Relaxed structures: CuGa2 with Fe on 1 of 7 Cu sites

The cell and atoms relaxed within their starting symmetry. The learned potential PET-MAD chose the sites of any additives.

The crystal (Cu6FeGa14), relaxed in r2SCAN:
{"group": "P-1", "cell": {"a": 6.306, "b": 6.967, "c": 8.028, "alpha": 72.69, "beta": 71.73, "gamma": 79.59}, "sites": [["Cu", "2i", 0.1515, 0.209, 0.2901], ["Cu", "2i", 0.287, 0.9338, 0.5684], ["Cu", "2i", 0.4326, 0.6473, 0.8528], ["Fe", "1c", 0, 0.5, 0], ["Ga", "2i", 0.0555, 0.8716, 0.9086], ["Ga", "2i", 0.0831, 0.8363, 0.3776], ["Ga", "2i", 0.203, 0.5894, 0.188], ["Ga", "2i", 0.2142, 0.5567, 0.6701], ["Ga", "2i", 0.3507, 0.3098, 0.4806], ["Ga", "2i", 0.3622, 0.2734, 0.9501], ["Ga", "2i", 0.4853, 0.0222, 0.767]]}
